Relaxed structures: CaAlSiN3

One point defect at a time was put into CaAlSiN3: Si vacancy; He interstitial; O interstitial. The perfect cell has 36 atoms. Its lattice was held, and the atoms relaxed.

CaAlSiN3 (P21), relaxed in r2SCAN+rVV10:
{"group": "P2_1", "cell": {"a": 5.638, "b": 5.035, "c": 5.653, "beta": 119.59}, "sites": [["Al", "2a", 0.1682, 0.9711, 0.6528], ["Ca", "2a", 0.1903, 0.5021, 0.0059], ["N", "2a", 0.174, 0.6084, 0.5838], ["N", "2a", 0.2599, 0.0087, 0.0165], ["N", "2a", 0.4213, 0.1328, 0.5674], ["Si", "2a", 0.4835, 0.4746, 0.65]]}

A neutral Si vacancy in CaAlSiN3 (P21), 36-atom cell, spin-polarized, relaxed in HSE06:
35
Lattice="5.6449 5.0345 0.0004 2.7992 -5.0345 -4.9215 -2.8457 5.0345 -4.9219" pbc="T T T"
Si 1.91 -0.18 -8.171
Al 3.697 2.329 -8.177
N 2.071 3.251 -7.918
N 3.447 0.512 -7.803
N 3.438 5.638 -7.791
N 0.709 0.357 -7.059
N 4.906 3.044 -6.98
N -0.817 3.153 -7.042
Si 6.478 2.386 -6.674
Al 4.711 -0.153 -6.614
Al 4.646 4.872 -6.628
Ca 1.715 0.15 -4.951
N 6.975 2.575 -5.042
Ca 1.739 5.01 -4.976
Ca 3.945 7.521 -4.986
N 1.477 7.567 -5.008
Ca 7.399 -0.035 -4.933
Ca 3.947 2.53 -4.902
N -1.402 5.097 -4.866
Ca 3.73 -2.524 -4.804
N 4.21 0.07 -4.84
N 4.22 5.081 -4.835
N 1.656 2.647 -4.734
Al 6.486 2.394 -3.278
Si 4.735 -0.067 -3.214
Si 4.712 4.922 -3.189
Al 0.878 2.38 -3.08
N 0.606 0.573 -2.842
N -0.815 3.139 -2.841
N 4.833 3.204 -2.781
N 3.595 0.686 -2.139
N 3.564 5.691 -2.117
N 2.138 3.041 -1.903
Al 1.93 -0.082 -1.728
Si 3.724 2.389 -1.688

A neutral Si vacancy in CaAlSiN3 (P21), 36-atom cell, spin-polarized, relaxed in PBEsol:
35
Lattice="5.6491 5.0341 0.0007 2.8011 -5.0341 -4.9294 -2.848 5.0341 -4.9301" pbc="T T T"
Si 1.881 -0.185 -8.192
Al 3.685 2.319 -8.169
N 3.443 0.488 -7.831
N 2.103 3.288 -7.79
N 3.433 5.635 -7.82
N -0.685 3.152 -7.168
N 0.668 0.43 -7.144
N 4.903 3.023 -6.972
Si 6.484 2.375 -6.689
Al 4.655 4.863 -6.657
Al 4.694 -0.148 -6.603
N 7.001 2.575 -5.059
Ca 4.016 7.526 -5.072
Ca 1.667 0.181 -5.039
Ca 1.734 4.975 -5.003
N 1.499 7.581 -4.994
Ca 7.44 -0.036 -4.921
Ca 3.922 2.532 -4.903
N -1.396 5.059 -4.907
N 4.217 5.082 -4.851
N 4.15 0.082 -4.835
Ca 3.723 -2.503 -4.663
N 1.648 2.628 -4.734
Al 6.506 2.403 -3.291
Si 4.71 -0.063 -3.207
Si 4.708 4.917 -3.2
Al 0.879 2.383 -3.068
N 0.618 0.554 -2.871
N -0.834 3.119 -2.875
N 4.833 3.199 -2.785
N 3.596 0.718 -2.126
N 3.57 5.67 -2.098
Al 1.953 -0.101 -1.757
N 2.118 3.039 -1.846
Si 3.726 2.402 -1.665

A neutral Si vacancy in CaAlSiN3 (P21), 36-atom cell, spin-polarized, relaxed in r2SCAN:
35
Lattice="5.6473 5.0425 0.0021 2.7989 -5.0425 -4.9216 -2.8484 5.0425 -4.9237" pbc="T T T"
Si 1.901 -0.18 -8.173
Al 3.684 2.333 -8.168
N 2.069 3.265 -7.887
N 3.441 0.512 -7.798
N 3.43 5.651 -7.786
N 0.691 0.377 -7.087
N -0.783 3.152 -7.063
N 4.904 3.048 -6.979
Si 6.477 2.388 -6.674
Al 4.709 -0.152 -6.614
Al 4.647 4.881 -6.632
Ca 1.701 0.158 -4.979
N 6.974 2.576 -5.041
Ca 1.732 5.01 -4.984
Ca 3.958 7.532 -5.002
N 1.469 7.579 -5.002
Ca 7.41 -0.036 -4.924
Ca 3.944 2.532 -4.893
N -1.393 5.093 -4.879
Ca 3.729 -2.531 -4.774
N 4.206 0.063 -4.838
N 4.224 5.084 -4.834
N 1.652 2.646 -4.736
Al 6.497 2.399 -3.273
Si 4.732 -0.07 -3.206
Si 4.715 4.931 -3.186
Al 0.878 2.382 -3.079
N 0.609 0.573 -2.845
N -0.817 3.143 -2.843
N 4.842 3.213 -2.77
N 3.591 0.7 -2.145
N 3.564 5.7 -2.114
N 2.137 3.052 -1.901
Al 1.938 -0.093 -1.74
Si 3.725 2.396 -1.683

A neutral Si vacancy in CaAlSiN3 (P21), 36-atom cell, spin-polarized, relaxed in r2SCAN+rVV10:
35
Lattice="5.6383 5.0347 0.0028 2.7939 -5.0347 -4.9143 -2.8444 5.0347 -4.9171" pbc="T T T"
Si 1.895 -0.178 -8.163
Al 3.674 2.33 -8.15
N 2.056 3.257 -7.858
N 3.434 0.511 -7.787
N 3.422 5.642 -7.774
N 0.683 0.384 -7.083
N -0.76 3.141 -7.056
N 4.894 3.044 -6.964
Si 6.467 2.384 -6.662
Al 4.701 -0.151 -6.604
Al 4.636 4.874 -6.62
Ca 1.699 0.155 -4.981
N 6.967 2.576 -5.032
Ca 1.726 5.001 -4.979
Ca 3.954 7.52 -4.998
N 1.463 7.57 -4.989
Ca 7.4 -0.036 -4.913
Ca 3.936 2.527 -4.88
N -1.392 5.084 -4.877
Ca 3.725 -2.527 -4.765
N 4.195 0.06 -4.829
N 4.211 5.076 -4.825
N 1.642 2.639 -4.745
Al 6.493 2.397 -3.265
Si 4.72 -0.071 -3.199
Si 4.708 4.924 -3.18
Al 0.877 2.379 -3.081
N 0.611 0.572 -2.847
N -0.817 3.138 -2.841
N 4.84 3.209 -2.76
N 3.584 0.703 -2.142
N 3.56 5.691 -2.107
N 2.133 3.049 -1.902
Al 1.937 -0.097 -1.741
Si 3.718 2.394 -1.679

A neutral He interstitial in CaAlSiN3 (P21), 36-atom cell, relaxed in HSE06:
37
Lattice="5.6449 5.0345 0.0004 2.7992 -5.0345 -4.9215 -2.8457 5.0345 -4.9219" pbc="T T T"
Si 1.913 -0.135 -8.125
Al 3.695 2.366 -8.145
N 3.484 0.526 -7.812
N 3.454 5.583 -7.796
N 2.029 3.191 -7.7
N 0.77 0.68 -7.077
N -0.688 3.064 -6.994
N 4.957 3.07 -6.985
Si 6.507 2.379 -6.651
Al 4.71 -0.171 -6.595
Si 0.873 2.393 -6.639
Al 4.748 4.905 -6.647
Ca 7.399 0.001 -4.951
N 1.36 2.554 -4.991
N 6.993 2.553 -5.004
Ca 1.741 5.118 -5.022
N 1.425 7.592 -5.007
Ca 1.7 0.022 -4.946
Ca 3.891 2.512 -4.946
N 4.323 5.14 -4.864
Ca 3.911 7.571 -4.898
Ca 3.805 -2.52 -4.825
N 4.202 0.059 -4.825
N -1.404 5.07 -4.84
He 2.749 3.947 -3.719
Si 4.739 -0.123 -3.198
Al 0.874 2.361 -3.179
Al 6.502 2.377 -3.213
Si 4.759 4.922 -3.206
N 0.662 0.537 -2.852
N -0.787 3.181 -2.784
N 4.816 3.189 -2.813
N 3.593 0.674 -2.135
N 3.589 5.686 -2.131
N 2.095 3.003 -1.916
Al 1.935 -0.142 -1.704
Si 3.694 2.39 -1.705

A neutral He interstitial in CaAlSiN3 (P21), 36-atom cell, relaxed in PBEsol:
37
Lattice="5.6491 5.0341 0.0007 2.8011 -5.0341 -4.9294 -2.848 5.0341 -4.9301" pbc="T T T"
Al 3.7 2.366 -8.161
Si 1.912 -0.136 -8.143
N 3.494 0.518 -7.84
N 3.462 5.577 -7.824
N 2.028 3.185 -7.723
N 0.774 0.673 -7.078
N -0.694 3.06 -6.992
N 4.954 3.065 -6.984
Si 6.514 2.38 -6.658
Al 4.749 4.907 -6.656
Al 4.71 -0.17 -6.602
Si 0.876 2.391 -6.646
N 1.368 -2.473 -5.011
Ca 1.706 0.023 -4.956
Ca 7.406 0.003 -4.96
Ca 3.886 2.516 -4.952
N 1.38 2.559 -4.997
Ca 1.75 5.117 -5.03
N 1.446 7.597 -5.013
N 4.304 5.151 -4.873
Ca 3.91 7.572 -4.906
Ca 3.805 -2.52 -4.83
N 4.183 0.068 -4.833
N -1.427 5.076 -4.849
He 2.747 3.951 -3.713
Si 4.74 -0.124 -3.207
Al 0.879 2.362 -3.187
Al 6.509 2.379 -3.221
Si 4.762 4.923 -3.215
N 0.671 0.531 -2.873
N -0.79 3.174 -2.801
N 4.816 3.185 -2.829
N 3.599 0.669 -2.129
N 3.594 5.68 -2.123
N 2.091 2.997 -1.906
Al 1.935 -0.14 -1.704
Si 3.699 2.391 -1.704

A neutral He interstitial in CaAlSiN3 (P21), 36-atom cell, relaxed in r2SCAN+rVV10:
37
Lattice="5.6383 5.0347 0.0028 2.7939 -5.0347 -4.9143 -2.8444 5.0347 -4.9171" pbc="T T T"
Si 1.909 -0.133 -8.115
Al 3.687 2.366 -8.133
N 3.479 0.528 -7.8
N 3.447 5.586 -7.783
N 2.026 3.194 -7.686
N 0.764 0.681 -7.071
N -0.689 3.066 -6.988
N 4.949 3.073 -6.978
Al 4.701 -0.172 -6.585
Si 0.869 2.392 -6.63
Si 6.496 2.381 -6.64
Al 4.739 4.906 -6.639
N 1.354 2.551 -4.981
N 6.98 2.551 -4.994
Ca 1.74 5.115 -5.019
N 1.421 7.59 -4.999
Ca 1.698 0.019 -4.941
Ca 7.39 -0.001 -4.945
Ca 3.881 2.511 -4.938
N 4.318 5.14 -4.857
Ca 3.902 7.568 -4.888
Ca 3.795 -2.523 -4.812
N 4.195 0.058 -4.817
N -1.404 5.068 -4.836
He 2.746 3.941 -3.723
Si 4.733 -0.122 -3.191
Al 0.872 2.361 -3.171
Al 6.493 2.378 -3.205
Si 4.755 4.924 -3.199
N 0.662 0.54 -2.845
N -0.785 3.184 -2.779
N 4.81 3.191 -2.807
N 3.584 0.676 -2.134
N 3.58 5.689 -2.13
N 2.091 3.004 -1.912
Al 1.932 -0.143 -1.702
Si 3.688 2.39 -1.702

A neutral O interstitial in CaAlSiN3 (P21), 36-atom cell, relaxed in HSE06:
37
Lattice="5.6449 5.0345 0.0004 2.7992 -5.0345 -4.9215 -2.8457 5.0345 -4.9219" pbc="T T T"
Si 1.86 -0.154 -8.056
Al 3.645 2.366 -8.073
N 3.455 5.551 -7.853
N 3.395 0.553 -7.675
N 1.975 3.168 -7.667
N 0.683 0.646 -7.084
N -0.733 3.028 -6.939
N 4.937 3.026 -6.906
Al 4.704 -0.16 -6.578
Si 0.824 2.345 -6.623
Si 6.501 2.368 -6.598
Al 4.672 4.851 -6.642
O 3.431 4.726 -5.2
N 1.409 -2.504 -4.98
N 1.3 2.471 -4.97
N 1.321 7.583 -4.956
Ca 3.874 -2.514 -4.87
Ca 1.655 -0.025 -4.935
Ca 7.434 0.001 -4.902
Ca 3.739 2.471 -4.86
Ca 1.345 4.981 -4.875
Ca 3.818 7.489 -4.855
N 4.173 0.003 -4.803
N -1.333 5.034 -4.803
N 4.718 5.259 -4.715
Si 4.724 -0.149 -3.174
Al 6.515 2.338 -3.211
Al 0.857 2.35 -3.168
Si 4.823 4.896 -3.019
N -0.814 3.16 -2.757
N 4.844 3.173 -2.761
N 0.683 0.561 -2.721
N 3.585 0.668 -2.118
N 3.582 5.675 -2.094
N 2.14 3.062 -2.036
Al 1.942 -0.188 -1.675
Si 3.688 2.378 -1.688

A neutral O interstitial in CaAlSiN3 (P21), 36-atom cell, relaxed in PBEsol:
37
Lattice="5.6491 5.0341 0.0007 2.8011 -5.0341 -4.9294 -2.848 5.0341 -4.9301" pbc="T T T"
Si 1.858 -0.158 -8.074
Al 3.649 2.369 -8.086
N 3.465 5.541 -7.888
N 3.399 0.549 -7.696
N 1.972 3.164 -7.688
N 0.685 0.641 -7.088
N -0.742 3.015 -6.932
N 4.932 3.02 -6.897
Al 4.676 4.854 -6.658
Al 4.702 -0.156 -6.583
Si 0.827 2.344 -6.629
Si 6.509 2.366 -6.603
O 3.417 4.763 -5.215
N 1.435 -2.496 -4.987
N 1.323 2.478 -4.977
N 1.334 7.591 -4.959
Ca 3.877 -2.51 -4.875
Ca 1.657 -0.019 -4.947
Ca 7.45 -0.001 -4.916
Ca 3.739 2.492 -4.864
Ca 1.338 4.981 -4.881
Ca 3.812 7.472 -4.861
N 4.149 0.014 -4.811
N -1.35 5.041 -4.815
N 4.731 5.264 -4.722
Si 4.723 -0.149 -3.185
Al 6.524 2.336 -3.221
Al 0.86 2.351 -3.176
Si 4.827 4.89 -3.022
N -0.821 3.15 -2.778
N 4.845 3.161 -2.773
N 0.694 0.553 -2.743
N 3.591 0.661 -2.108
N 3.586 5.668 -2.088
N 2.135 3.058 -2.026
Al 1.943 -0.193 -1.675
Si 3.691 2.375 -1.683

A neutral O interstitial in CaAlSiN3 (P21), 36-atom cell, relaxed in r2SCAN:
37
Lattice="5.6473 5.0425 0.0021 2.7989 -5.0425 -4.9216 -2.8484 5.0425 -4.9237" pbc="T T T"
Si 1.856 -0.156 -8.058
Al 3.642 2.369 -8.07
N 3.455 5.563 -7.855
N 3.39 0.555 -7.671
N 1.975 3.177 -7.664
N 0.678 0.65 -7.089
N -0.735 3.032 -6.939
N 4.935 3.035 -6.907
Al 4.704 -0.16 -6.58
Si 0.822 2.349 -6.624
Si 6.5 2.372 -6.598
Al 4.671 4.861 -6.643
O 3.423 4.752 -5.206
N 1.406 -2.509 -4.981
N 1.302 2.472 -4.97
N 1.31 7.592 -4.954
Ca 3.875 -2.521 -4.867
Ca 1.666 -0.025 -4.942
Ca 7.438 -0.003 -4.904
Ca 3.741 2.487 -4.854
Ca 1.337 4.984 -4.874
Ca 3.808 7.482 -4.851
N 4.177 0.003 -4.804
N -1.335 5.039 -4.806
N 4.743 5.264 -4.713
Si 4.726 -0.148 -3.174
Al 6.518 2.341 -3.209
Al 0.857 2.353 -3.168
Si 4.827 4.902 -3.014
N -0.815 3.165 -2.759
N 4.849 3.179 -2.753
N 0.684 0.563 -2.718
N 3.584 0.67 -2.119
N 3.58 5.687 -2.102
N 2.141 3.07 -2.041
Al 1.942 -0.192 -1.675
Si 3.686 2.38 -1.686

A neutral O interstitial in CaAlSiN3 (P21), 36-atom cell, relaxed in r2SCAN+rVV10:
37
Lattice="5.6383 5.0347 0.0028 2.7939 -5.0347 -4.9143 -2.8444 5.0347 -4.9171" pbc="T T T"
Al 3.635 2.366 -8.057
Si 1.85 -0.157 -8.047
N 3.45 5.553 -7.846
N 3.382 0.555 -7.659
N 1.971 3.172 -7.653
N 0.675 0.648 -7.079
N -0.736 3.026 -6.927
N 4.925 3.03 -6.893
Al 4.695 -0.158 -6.571
Si 0.821 2.345 -6.613
Si 6.489 2.369 -6.588
Al 4.663 4.855 -6.633
O 3.413 4.754 -5.196
N 1.408 -2.504 -4.973
N 1.303 2.469 -4.962
Ca 3.869 -2.52 -4.86
Ca 1.667 -0.025 -4.935
Ca 7.427 -0.005 -4.898
Ca 1.331 4.974 -4.866
N 1.308 7.581 -4.945
N 4.168 0.005 -4.798
Ca 3.735 2.486 -4.845
N -1.336 5.032 -4.8
Ca 3.796 7.463 -4.844
N 4.74 5.255 -4.708
Si 4.718 -0.148 -3.17
Al 0.855 2.349 -3.164
Al 6.509 2.337 -3.204
Si 4.819 4.894 -3.01
N -0.814 3.159 -2.757
N 0.684 0.563 -2.714
N 4.842 3.172 -2.749
N 3.577 0.668 -2.115
N 3.572 5.679 -2.101
N 2.137 3.066 -2.038
Al 1.938 -0.193 -1.672
Si 3.68 2.376 -1.683
